Computed properties of ScInBiO2 (I4mm)

This crystal was modelled from Sc2BiO2 (I4/mmm; itself a constructed crystal) by replacing 50% of the Sc by In in an ordered pattern.

Method
We optimised the atoms and lattice with plane-wave r2SCAN in our DFT code, keeping the symmetry. For comparison we relaxed it with PBEsol (our DFT code), the machine-learned potential MACE-MPA-0 and rMS-RPBEl (VASP).

Computing times, on virtual CPUs of a shared AMD EPYC server
Method | k-points | One run
r2SCAN (our DFT code) | 11×11×11 | 76 s on 1 CPU
r2SCAN (VASP) | 11×11×11 | not given
PBEsol (our DFT code) | 11×11×11 | 49 s on 1 CPU
revTPSS (VASP) | 11×11×11 | not given
rMS-RPBEl (VASP) | 11×11×11 | not given
HSE06 (our DFT code) | 9×9×9 | 2.4 min on 6 CPUs
MACE-MPA-0 | n/a | under 1 s on 1 CPU
One run is the wall time to compute the 5-atom cell from scratch, at fixed geometry with those k-points, plus any analysis of its bands, orbitals and charges, which differs between methods.

rMS-RPBEl is a regularised meta-GGA “made simple”, meant for molecules on metals. The density of states is a broadened average over interpolated bands, and can be 20% or more from the value at the Fermi level itself.

Structure
data_ScInBiO2
_symmetry_space_group_name_H-M 'I4mm'
_symmetry_Int_Tables_number 107
_cell_length_a 3.731
_cell_length_b 3.731
_cell_length_c 13.131
_cell_angle_alpha 90
_cell_angle_beta 90
_cell_angle_gamma 90
loop_
_atom_site_label
_atom_site_fract_x
_atom_site_fract_y
_atom_site_fract_z
O1 0 0.5 0.2549
In1 0 0 0.6634
Sc1 0 0 0.3202
Bi1 0 0 0.0065

Properties
Property | r2SCAN | PBEsol | MACE-MPA-0 | rMS-RPBEl
Formation energy (eV/atom) | −1.863 | −1.734 | −1.752 | −1.571
Volume per atom (Å³) | 18.28 | 17.91 | 18.68 | 18.76
Density of states at E_F (states/eV per atom) | 0.19 | 0.22 | n/a | 0.22
Highest phonon at Γ (cm⁻¹) | 559 | 550 | 534 | n/a

It has no band gap in r2SCAN. It has none in HSE06 either.

Stability
At 0 K, r2SCAN finds it unstable, with imaginary vibration at the zone centre (down to 32i cm⁻¹).